Relaxed structures: P-1 HfZrO4(001) [baddeleyite (001)] on P-3m1 Ge2Sb2Te5(0001)

3 cells of HfZrO4(001) on 5 of Ge2Sb2Te5(0001), with [110] along [1-100]; the film is strained by +0.8% and −3.0% in the plane and +1.1% along its normal. The learned potential PET-MAD placed the film on the substrate, for up to three pairs of terminations. DFT then relaxed up to 6 Å on each side of the interface, with the rest of the substrate held and the rest of the film rigid, and the same atoms of each slab alone.

The interface (20 Ge, 24 Hf, 96 O, 20 Sb, 50 Te and 24 Zr atoms), relaxed in r2SCAN+rVV10:
234
Lattice="0 7.3495 0 -10.6082 -3.6748 0 0 0 69.12" pbc="T T F"
Te -8.483 -2.448 7.246
Te -10.605 1.227 7.246
Te -6.362 1.227 7.246
Te -2.118 1.227 7.246
Te -4.24 4.902 7.246
Sb -10.603 -3.671 8.952
Sb -8.481 0.004 8.952
Sb -4.238 0.004 8.952
Sb -6.359 3.679 8.952
Sb -2.116 3.679 8.952
Te -10.606 -1.223 10.967
Te -6.363 -1.223 10.967
Te -8.485 2.452 10.967
Te -4.241 2.452 10.967
Te -2.12 6.127 10.967
Ge -8.486 -2.45 12.627
Ge -6.365 1.225 12.627
Ge -2.122 1.225 12.627
Ge -4.243 4.9 12.627
Ge 0 4.9 12.627
Te -8.486 0 14.346
Te -4.243 0 14.346
Te 0 0 14.346
Te -6.365 3.675 14.346
Te -2.122 3.675 14.346
Ge -6.365 -1.225 16.065
Ge -8.486 2.45 16.065
Ge -4.243 2.45 16.065
Ge 0 2.45 16.065
Ge -2.122 6.125 16.065
Te -8.486 -2.45 17.724
Te -6.365 1.225 17.724
Te -2.122 1.225 17.724
Te -4.243 4.9 17.724
Te 0 4.9 17.724
Sb -8.486 0 19.753
Sb -4.243 0 19.753
Sb 0 0 19.753
Sb -6.365 3.675 19.753
Sb -2.122 3.675 19.753
Te -6.365 -1.225 21.456
Te -8.486 2.45 21.456
Te -4.243 2.45 21.456
Te 0 2.45 21.456
Te -2.122 6.125 21.456
Te -8.486 -2.45 24.566
Te -6.365 1.225 24.566
Te -2.122 1.225 24.566
Te -4.243 4.9 24.566
Te 0 4.9 24.566
Sb -8.486 0 26.269
Sb -4.243 0 26.269
Sb 0 0 26.269
Sb -6.365 3.675 26.269
Sb -2.122 3.675 26.269
Te -6.365 -1.225 28.298
Te -8.486 2.45 28.298
Te -4.243 2.45 28.298
Te 0 2.45 28.298
Te -2.122 6.125 28.298
Ge -8.486 -2.45 29.957
Ge -6.365 1.225 29.957
Ge -2.122 1.225 29.957
Ge -4.243 4.9 29.957
Ge 0 4.9 29.957
Te -8.486 0 31.676
Te -4.243 0 31.676
Te 0 0 31.676
Te -6.365 3.675 31.676
Te -2.122 3.675 31.676
Ge -6.365 -1.225 33.395
Ge -8.486 2.45 33.395
Ge -4.243 2.45 33.395
Ge 0 2.45 33.395
Ge -2.122 6.125 33.395
Te -8.482 -2.466 35.042
Te -0.018 4.913 35.036
Te -6.366 1.221 35.062
Te -2.133 1.228 35.099
Te -4.242 4.944 35.075
Sb -0.012 0.036 37.04
Sb -8.469 0.02 37.056
Sb -4.234 0.014 37.06
Sb -6.394 3.687 37.118
Sb -2.121 3.706 37.171
Te -6.448 -1.229 38.77
Te -8.447 2.407 38.76
Te -0.014 2.46 38.791
Te -2.102 6.179 38.778
Te -4.234 2.535 38.851
O -9.158 -3.156 41.224
O -5.608 0.544 41.223
O -2.064 4.165 41.221
O -9.317 0.719 41.522
O -2.249 0.763 41.53
O -5.789 4.413 41.542
Zr -7.378 0.486 42.124
Zr -0.317 0.5 42.13
Zr -3.842 4.134 42.11
Hf -3.997 0.56 42.436
Hf -7.541 4.236 42.442
Hf -0.46 4.231 42.435
O -7.334 2.29 42.912
O -0.253 2.295 42.926
O -3.774 5.959 42.88
O -7.853 -1.188 43.302
O -4.32 2.485 43.31
O -0.781 6.16 43.288
O -5.855 0.366 43.818
O -9.395 4.047 43.823
O -2.32 4.039 43.816
O -9.971 0.58 44.328
O -2.9 0.574 44.324
O -6.448 4.248 44.333
Hf -9.619 -1.433 44.721
Hf -6.083 2.238 44.716
Hf -2.547 5.911 44.704
Zr -6.301 -1.22 45.108
Zr -9.835 2.457 45.108
Zr -2.764 2.456 45.11
O -7.889 2.103 45.53
O -0.817 2.105 45.531
O -4.353 5.774 45.519
O -8.162 -0.844 46.085
O -4.628 2.829 46.084
O -1.092 6.503 46.076
O -9.518 -3.001 46.395
O -5.98 0.672 46.392
O -2.446 4.347 46.392
O -9.793 1.438 47.048
O -2.721 1.438 47.048
O -6.257 5.113 47.048
Zr -7.842 0.997 47.376
Zr -0.77 0.997 47.376
Zr -4.306 4.672 47.376
Hf -8.092 -2.446 47.811
Hf -4.556 1.229 47.811
Hf -1.02 4.903 47.811
O -4.111 -0.76 48.099
O -7.647 2.914 48.099
O -0.575 2.914 48.099
O -8.394 -0.54 48.774
O -4.858 3.135 48.774
O -1.322 6.81 48.774
O -9.892 -2.73 49.029
O -6.356 0.945 49.029
O -2.82 4.62 49.029
O -3.564 1.167 49.7
O -7.1 4.842 49.7
O -0.028 4.842 49.7
Hf -10.192 -0.823 49.992
Hf -3.12 -0.823 49.992
Hf -6.656 2.852 49.992
Zr -6.907 -0.589 50.428
Zr -10.443 3.086 50.428
Zr -3.371 3.086 50.428
O -4.957 -1.033 50.751
O -8.493 2.642 50.751
O -1.421 2.642 50.751
O -8.769 -0.244 51.431
O -1.697 -0.244 51.431
O -5.233 3.431 51.431
O -10.107 -2.397 51.654
O -6.571 1.278 51.654
O -3.035 4.953 51.654
O -6.845 -1.609 52.33
O -10.381 2.065 52.33
O -3.309 2.065 52.33
Zr -8.43 1.624 52.657
Zr -1.358 1.624 52.657
Zr -4.894 5.299 52.657
Hf -8.68 -1.819 53.092
Hf -5.144 1.856 53.092
Hf -1.608 5.531 53.092
O -4.7 -0.133 53.38
O -8.236 3.541 53.38
O -1.164 3.541 53.38
O -8.982 0.087 54.055
O -1.91 0.087 54.055
O -5.446 3.762 54.055
O -10.48 -2.103 54.31
O -6.944 1.572 54.31
O -3.408 5.247 54.31
O -7.688 -1.88 54.981
O -4.152 1.795 54.981
O -0.616 5.47 54.981
Hf -3.708 -0.196 55.273
Hf -7.244 3.479 55.273
Hf -0.172 3.479 55.273
Zr -7.496 0.038 55.709
Zr -0.423 0.038 55.709
Zr -3.96 3.713 55.709
O -5.545 -0.406 56.032
O -9.082 3.269 56.032
O -2.01 3.269 56.032
O -9.355 0.359 56.688
O -2.283 0.359 56.688
O -5.819 4.033 56.688
O -7.18 1.883 57.004
O -0.108 1.883 57.004
O -3.644 5.557 57.004
O -7.453 -1.082 57.546
O -3.917 2.593 57.546
O -0.381 6.267 57.546
Zr -5.504 -1.417 57.983
Zr -9.04 2.258 57.983
Zr -1.968 2.258 57.983
Hf -9.257 -1.208 58.369
Hf -5.721 2.467 58.369
Hf -2.184 6.142 58.369
O -5.394 0.455 58.786
O -8.93 4.13 58.786
O -1.857 4.13 58.786
O -9.483 0.664 59.257
O -2.411 0.664 59.257
O -5.947 4.339 59.257
O -7.491 2.239 59.791
O -0.419 2.239 59.791
O -3.955 5.913 59.791
O -8.001 -1.258 60.163
O -4.465 2.417 60.163
O -0.929 6.091 60.163
Hf -4.263 0.483 60.673
Hf -7.799 4.157 60.673
Hf -0.727 4.157 60.673
Zr -7.944 0.551 60.939
Zr -0.871 0.551 60.939
Zr -4.407 4.226 60.939
O -6.022 0.348 61.594
O -9.559 4.023 61.594
O -2.486 4.023 61.594
O -9.692 0.545 61.868
O -2.62 0.545 61.868
O -6.156 4.22 61.868

The strained slab of P-1 HfZrO4(001) [baddeleyite (001)] alone (24 Hf, 96 O and 24 Zr atoms), relaxed in r2SCAN+rVV10:
144
Lattice="0 7.3495 0 -10.6082 -3.6748 0 0 0 34.56" pbc="T T F"
O -5.644 0.489 6.958
O -9.18 4.164 6.958
O -2.108 4.164 6.958
O -9.324 0.695 7.244
O -2.252 0.695 7.244
O -5.788 4.37 7.244
Zr -7.394 0.481 7.88
Zr -0.322 0.481 7.88
Zr -3.858 4.155 7.88
Hf -4.009 0.547 8.153
Hf -7.545 4.222 8.153
Hf -0.473 4.222 8.153
O -7.343 2.29 8.657
O -0.271 2.29 8.657
O -3.807 5.964 8.657
O -7.852 -1.208 9.033
O -4.316 2.466 9.032
O -0.78 6.141 9.033
O -5.863 0.367 9.564
O -9.399 4.042 9.565
O -2.327 4.042 9.564
O -9.955 0.573 10.047
O -2.883 0.573 10.047
O -6.419 4.248 10.047
Hf -9.617 -1.436 10.453
Hf -6.081 2.239 10.453
Hf -2.545 5.913 10.453
Zr -6.295 -1.227 10.844
Zr -9.831 2.448 10.844
Zr -2.759 2.448 10.844
O -7.884 2.109 11.273
O -0.812 2.109 11.274
O -4.348 5.784 11.274
O -8.158 -0.849 11.817
O -4.622 2.826 11.817
O -1.086 6.501 11.817
O -9.516 -3.003 12.135
O -5.979 0.672 12.135
O -2.443 4.346 12.135
O -9.79 1.433 12.788
O -2.718 1.433 12.788
O -6.254 5.108 12.788
Zr -7.84 0.992 13.116
Zr -0.767 0.992 13.116
Zr -4.303 4.667 13.116
Hf -8.09 -2.451 13.55
Hf -4.554 1.224 13.55
Hf -1.018 4.899 13.55
O -4.109 -0.765 13.839
O -7.645 2.909 13.839
O -0.573 2.909 13.839
O -8.392 -0.545 14.514
O -4.855 3.13 14.514
O -1.319 6.805 14.514
O -9.89 -2.735 14.769
O -6.354 0.94 14.769
O -2.818 4.615 14.769
O -3.561 1.163 15.44
O -7.097 4.838 15.44
O -0.025 4.838 15.44
Hf -10.19 -0.828 15.732
Hf -3.118 -0.828 15.732
Hf -6.654 2.847 15.732
Zr -6.905 -0.594 16.167
Zr -10.441 3.081 16.167
Zr -3.369 3.081 16.167
O -4.955 -1.038 16.491
O -8.491 2.637 16.491
O -1.419 2.637 16.491
O -8.767 -0.249 17.171
O -1.695 -0.249 17.171
O -5.231 3.426 17.171
O -10.104 -2.402 17.393
O -6.569 1.273 17.393
O -3.032 4.948 17.393
O -6.842 -1.614 18.069
O -10.379 2.06 18.069
O -3.306 2.06 18.069
Zr -8.428 1.619 18.397
Zr -1.356 1.619 18.397
Zr -4.892 5.294 18.397
Hf -8.678 -1.824 18.831
Hf -5.142 1.851 18.831
Hf -1.606 5.526 18.831
O -4.697 -0.138 19.12
O -8.233 3.537 19.12
O -1.161 3.537 19.12
O -8.98 0.082 19.795
O -1.908 0.082 19.795
O -5.444 3.757 19.795
O -10.478 -2.107 20.05
O -6.942 1.567 20.05
O -3.406 5.242 20.05
O -7.686 -1.885 20.721
O -4.15 1.79 20.721
O -0.614 5.465 20.721
Hf -3.706 -0.201 21.013
Hf -7.242 3.474 21.013
Hf -0.17 3.474 21.013
Zr -7.493 0.033 21.448
Zr -0.421 0.033 21.448
Zr -3.957 3.708 21.448
O -5.543 -0.411 21.772
O -9.079 3.264 21.772
O -2.007 3.264 21.772
O -9.352 0.354 22.427
O -2.28 0.354 22.427
O -5.816 4.029 22.427
O -7.178 1.878 22.743
O -0.106 1.878 22.743
O -3.642 5.553 22.743
O -7.45 -1.087 23.285
O -3.914 2.588 23.285
O -0.378 6.263 23.285
Zr -5.502 -1.422 23.723
Zr -9.038 2.253 23.723
Zr -1.966 2.253 23.723
Hf -9.254 -1.212 24.109
Hf -5.718 2.462 24.109
Hf -2.182 6.137 24.109
O -5.391 0.451 24.525
O -8.927 4.125 24.525
O -1.855 4.125 24.525
O -9.481 0.659 24.997
O -2.409 0.659 24.997
O -5.945 4.334 24.997
O -7.489 2.234 25.531
O -0.417 2.234 25.531
O -3.953 5.909 25.531
O -7.998 -1.263 25.903
O -4.462 2.412 25.903
O -0.926 6.086 25.903
Hf -4.261 0.478 26.413
Hf -7.797 4.153 26.413
Hf -0.725 4.153 26.413
Zr -7.941 0.547 26.679
Zr -0.869 0.547 26.679
Zr -4.405 4.221 26.679
O -6.02 0.343 27.334
O -9.556 4.018 27.334
O -2.484 4.018 27.334
O -9.69 0.54 27.608
O -2.618 0.54 27.608
O -6.154 4.215 27.608

The interface (20 Ge, 24 Hf, 96 O, 20 Sb, 50 Te and 24 Zr atoms), relaxed in r2SCAN+rVV10:
234
Lattice="0 7.3495 0 -10.6082 -3.6748 0 0 0 69.12" pbc="T T F"
Te -8.483 -2.448 7.325
Te -10.605 1.227 7.325
Te -6.362 1.227 7.325
Te -2.118 1.227 7.325
Te -4.24 4.902 7.325
Sb -10.603 -3.671 9.03
Sb -8.481 0.004 9.03
Sb -4.238 0.004 9.03
Sb -6.359 3.679 9.03
Sb -2.116 3.679 9.03
Te -10.606 -1.223 11.046
Te -6.363 -1.223 11.046
Te -8.485 2.452 11.046
Te -4.241 2.452 11.046
Te -2.12 6.127 11.046
Ge -8.486 -2.45 12.706
Ge -6.365 1.225 12.706
Ge -2.122 1.225 12.706
Ge -4.243 4.9 12.706
Ge 0 4.9 12.706
Te -8.486 0 14.425
Te -4.243 0 14.425
Te 0 0 14.425
Te -6.365 3.675 14.425
Te -2.122 3.675 14.425
Ge -6.365 -1.225 16.144
Ge -8.486 2.45 16.144
Ge -4.243 2.45 16.144
Ge 0 2.45 16.144
Ge -2.122 6.125 16.144
Te -8.486 -2.45 17.803
Te -6.365 1.225 17.803
Te -2.122 1.225 17.803
Te -4.243 4.9 17.803
Te 0 4.9 17.803
Sb -8.486 0 19.832
Sb -4.243 0 19.832
Sb 0 0 19.832
Sb -6.365 3.675 19.832
Sb -2.122 3.675 19.832
Te -6.365 -1.225 21.535
Te -8.486 2.45 21.535
Te -4.243 2.45 21.535
Te 0 2.45 21.535
Te -2.122 6.125 21.535
Te -8.486 -2.45 24.645
Te -6.365 1.225 24.645
Te -2.122 1.225 24.645
Te -4.243 4.9 24.645
Te 0 4.9 24.645
Sb -8.486 0 26.348
Sb -4.243 0 26.348
Sb 0 0 26.348
Sb -6.365 3.675 26.348
Sb -2.122 3.675 26.348
Te -6.365 -1.225 28.377
Te -8.486 2.45 28.377
Te -4.243 2.45 28.377
Te 0 2.45 28.377
Te -2.122 6.125 28.377
Ge -8.486 -2.45 30.036
Ge -6.365 1.225 30.036
Ge -2.122 1.225 30.036
Ge -4.243 4.9 30.036
Ge 0 4.9 30.036
Te -8.486 0 31.755
Te -4.243 0 31.755
Te 0 0 31.755
Te -6.365 3.675 31.755
Te -2.122 3.675 31.755
Ge -6.365 -1.225 33.474
Ge -8.486 2.45 33.474
Ge -4.243 2.45 33.474
Ge 0 2.45 33.474
Ge -2.122 6.125 33.474
Te -8.52 -2.44 35.145
Te -6.366 1.209 35.117
Te -2.111 1.246 35.142
Te -4.24 4.879 35.13
Te -0.007 4.912 35.17
Sb -6.362 3.737 37.133
Sb -4.259 0.05 37.158
Sb -8.442 0.098 37.156
Sb 0.001 0.095 37.193
Sb -2.171 3.777 37.175
Te -6.312 -1.236 38.831
Te -10.581 -1.137 38.833
Te -4.323 2.438 38.819
Te -8.491 2.509 38.866
Te -2.157 6.188 38.91
O -0.139 0.442 41.191
O -7.172 0.571 41.179
O -3.675 4.184 41.181
O -3.862 0.635 41.509
O -0.347 4.313 41.52
O -7.438 4.39 41.499
Hf -0.077 2.291 42.022
Hf -7.183 2.398 42.019
Hf -3.603 6.004 42.037
Zr -7.249 -1.123 42.334
Zr -3.733 2.484 42.326
Zr -0.198 6.132 42.339
O -5.337 -1.391 42.875
O -8.883 2.291 42.895
O -1.813 2.261 42.853
O -9.143 -0.804 43.221
O -5.622 2.869 43.222
O -2.075 6.516 43.271
O -10.554 -2.917 43.756
O -7.017 0.731 43.764
O -3.483 4.399 43.755
O -7.283 -2.278 44.261
O -3.753 1.397 44.261
O -0.207 5.055 44.283
Zr -8.85 0.986 44.692
Zr -1.781 0.992 44.686
Zr -5.318 4.664 44.681
Hf -9.066 -2.502 45.109
Hf -5.536 1.171 45.112
Hf -2.003 4.854 45.11
O -5.185 -0.803 45.468
O -8.721 2.873 45.471
O -1.653 2.873 45.465
O -9.405 -0.588 46.025
O -2.336 -0.581 46.029
O -5.871 3.089 46.02
O -7.37 0.914 46.371
O -0.298 0.914 46.367
O -3.835 4.59 46.368
O -8.09 -2.546 47.019
O -4.554 1.129 47.019
O -1.018 4.804 47.019
Hf -4.111 -0.861 47.31
Hf -7.647 2.813 47.31
Hf -0.575 2.813 47.31
Zr -7.898 -0.627 47.746
Zr -4.362 3.048 47.746
Zr -0.826 6.722 47.746
O -5.948 -1.071 48.07
O -9.484 2.604 48.07
O -2.412 2.604 48.07
O -9.76 -0.283 48.749
O -2.688 -0.282 48.749
O -6.224 3.392 48.749
O -7.561 1.239 48.972
O -0.489 1.239 48.972
O -4.025 4.914 48.972
O -7.835 -1.648 49.648
O -4.299 2.027 49.648
O -0.763 5.702 49.648
Zr -9.421 1.586 49.976
Zr -2.349 1.586 49.976
Zr -5.885 5.261 49.976
Hf -9.671 -1.857 50.41
Hf -6.135 1.818 50.41
Hf -2.599 5.492 50.41
O -5.69 -0.172 50.699
O -9.226 3.503 50.699
O -2.154 3.503 50.699
O -9.973 0.049 51.373
O -2.9 0.049 51.373
O -6.436 3.724 51.373
O -7.935 1.534 51.629
O -0.863 1.534 51.629
O -4.399 5.209 51.629
O -8.679 -1.918 52.3
O -5.143 1.756 52.3
O -1.607 5.431 52.3
Hf -4.699 -0.234 52.591
Hf -8.235 3.441 52.591
Hf -1.163 3.44 52.591
Zr -8.486 0 53.027
Zr -1.414 0 53.027
Zr -4.95 3.675 53.027
O -6.536 -0.444 53.351
O -10.072 3.231 53.351
O -3 3.231 53.351
O -10.348 0.345 54.03
O -3.276 0.345 54.03
O -6.812 4.019 54.03
O -8.15 1.867 54.253
O -1.077 1.867 54.253
O -4.614 5.542 54.253
O -8.424 -1.021 54.929
O -4.888 2.654 54.929
O -1.351 6.329 54.929
Zr -6.473 -1.462 55.257
Zr -10.009 2.213 55.257
Zr -2.937 2.213 55.257
Hf -10.259 -1.23 55.691
Hf -6.723 2.445 55.691
Hf -3.187 6.12 55.691
O -9.814 -3.219 55.98
O -6.278 0.456 55.98
O -2.742 4.13 55.98
O -10.528 0.667 56.623
O -3.456 0.667 56.623
O -6.992 4.342 56.623
O -4.964 -1.499 56.98
O -8.5 2.175 56.98
O -1.428 2.175 56.98
O -9.156 -1.283 57.515
O -5.62 2.391 57.515
O -2.084 6.066 57.515
Hf -5.296 0.406 57.902
Hf -8.832 4.081 57.902
Hf -1.76 4.081 57.902
Zr -9.043 0.59 58.305
Zr -1.97 0.59 58.305
Zr -5.506 4.265 58.305
O -7.078 0.256 58.775
O -0.006 0.256 58.775
O -3.542 3.931 58.775
O -3.796 0.845 59.229
O -7.332 4.52 59.229
O -0.26 4.52 59.229
O -5.247 -1.234 59.763
O -8.783 2.441 59.763
O -1.711 2.441 59.763
O -9.006 -0.71 60.107
O -5.47 2.964 60.107
O -1.934 6.639 60.107
Zr -7.11 -0.893 60.713
Zr -3.574 2.782 60.713
Zr -0.038 6.457 60.713
Hf -3.671 -0.75 60.941
Hf -7.207 2.925 60.941
Hf -0.135 2.925 60.941
O -10.549 -2.719 61.548
O -7.013 0.956 61.548
O -3.477 4.631 61.548
O -3.652 1.054 61.823
O -7.188 4.728 61.823
O -0.116 4.728 61.823

The strained slab of P-1 HfZrO4(001) [baddeleyite (001)] alone (24 Hf, 96 O and 24 Zr atoms), relaxed in r2SCAN+rVV10:
144
Lattice="0 7.3495 0 -10.6082 -3.6748 0 0 0 34.56" pbc="T T F"
O -0.197 0.395 6.953
O -7.173 0.488 6.963
O -3.568 4.553 6.974
O -3.926 0.963 7.156
O -0.265 4.173 7.224
O -7.398 4.303 7.265
Hf -3.681 -0.951 7.759
Hf -0.082 2.195 7.844
Hf -7.158 2.282 7.846
Zr -0.236 6.005 8.034
Zr -7.259 -1.223 8.087
Zr -3.696 2.803 8.055
O -8.931 2.259 8.618
O -1.832 2.297 8.637
O -5.331 -1.302 8.688
O -9.121 -0.859 9.028
O -5.588 2.936 8.967
O -2.112 6.54 8.982
O -10.586 -2.91 9.539
O -7.03 0.827 9.538
O -3.492 4.318 9.624
O -7.283 -2.31 10.03
O -3.777 1.334 9.969
O -0.251 5.026 9.998
Zr -1.82 1.01 10.45
Zr -8.875 1.01 10.459
Zr -5.322 4.677 10.474
Hf -9.085 -2.478 10.877
Hf -5.521 1.183 10.886
Hf -2.018 4.85 10.904
O -8.753 2.885 11.241
O -5.214 -0.79 11.266
O -1.681 2.873 11.263
O -9.421 -0.568 11.796
O -2.345 -0.573 11.794
O -5.872 3.097 11.796
O -7.389 0.931 12.146
O -0.306 0.929 12.15
O -3.849 4.615 12.171
O -8.096 -2.529 12.797
O -4.56 1.146 12.797
O -1.024 4.821 12.797
Hf -4.116 -0.845 13.089
Hf -7.652 2.83 13.089
Hf -0.58 2.83 13.089
Zr -7.903 -0.611 13.524
Zr -4.367 3.064 13.524
Zr -0.831 6.739 13.524
O -5.953 -1.055 13.848
O -9.489 2.62 13.848
O -2.417 2.62 13.848
O -9.765 -0.266 14.528
O -2.693 -0.266 14.528
O -6.229 3.409 14.528
O -7.567 1.256 14.751
O -0.494 1.256 14.751
O -4.03 4.931 14.751
O -7.841 -1.631 15.426
O -4.304 2.043 15.426
O -0.768 5.718 15.426
Zr -9.426 1.602 15.754
Zr -2.354 1.602 15.754
Zr -5.89 5.277 15.754
Hf -9.676 -1.841 16.189
Hf -6.14 1.834 16.189
Hf -2.604 5.509 16.189
O -5.695 -0.155 16.477
O -9.231 3.52 16.477
O -2.159 3.52 16.477
O -9.978 0.065 17.152
O -2.906 0.065 17.152
O -6.442 3.74 17.152
O -7.94 1.55 17.407
O -0.868 1.55 17.407
O -4.404 5.225 17.407
O -8.684 -1.902 18.078
O -5.148 1.773 18.078
O -1.612 5.448 18.078
Hf -4.704 -0.218 18.37
Hf -8.24 3.457 18.37
Hf -1.168 3.457 18.37
Zr -8.491 0.016 18.805
Zr -1.419 0.017 18.805
Zr -4.955 3.691 18.805
O -6.541 -0.428 19.129
O -10.077 3.247 19.129
O -3.005 3.247 19.129
O -10.353 0.361 19.809
O -3.281 0.361 19.809
O -6.817 4.036 19.809
O -8.155 1.883 20.032
O -1.083 1.883 20.032
O -4.619 5.558 20.032
O -8.429 -1.004 20.707
O -4.893 2.671 20.707
O -1.357 6.345 20.707
Zr -6.478 -1.445 21.035
Zr -10.014 2.229 21.035
Zr -2.942 2.229 21.035
Hf -10.264 -1.214 21.47
Hf -6.728 2.461 21.47
Hf -3.192 6.136 21.47
O -9.82 -3.203 21.759
O -6.284 0.472 21.759
O -2.748 4.147 21.759
O -10.534 0.683 22.402
O -3.462 0.683 22.402
O -6.998 4.358 22.402
O -4.969 -1.483 22.759
O -8.505 2.192 22.759
O -1.433 2.192 22.759
O -9.162 -1.267 23.294
O -5.626 2.408 23.294
O -2.09 6.083 23.294
Hf -5.302 0.423 23.68
Hf -8.838 4.097 23.68
Hf -1.766 4.097 23.68
Zr -9.048 0.607 24.084
Zr -1.976 0.607 24.084
Zr -5.512 4.281 24.084
O -7.084 0.273 24.553
O -0.012 0.273 24.553
O -3.548 3.947 24.553
O -3.802 0.862 25.008
O -7.338 4.537 25.008
O -0.266 4.537 25.008
O -5.252 -1.218 25.542
O -8.788 2.457 25.542
O -1.716 2.457 25.542
O -9.011 -0.694 25.885
O -5.475 2.981 25.885
O -1.939 6.655 25.885
Zr -7.116 -0.876 26.491
Zr -3.58 2.798 26.491
Zr -0.044 6.473 26.491
Hf -3.676 -0.733 26.719
Hf -7.212 2.941 26.719
Hf -0.14 2.941 26.719
O -10.555 -2.703 27.327
O -7.018 0.972 27.327
O -3.482 4.647 27.327
O -3.657 1.07 27.602
O -7.193 4.745 27.602
O -0.121 4.745 27.602
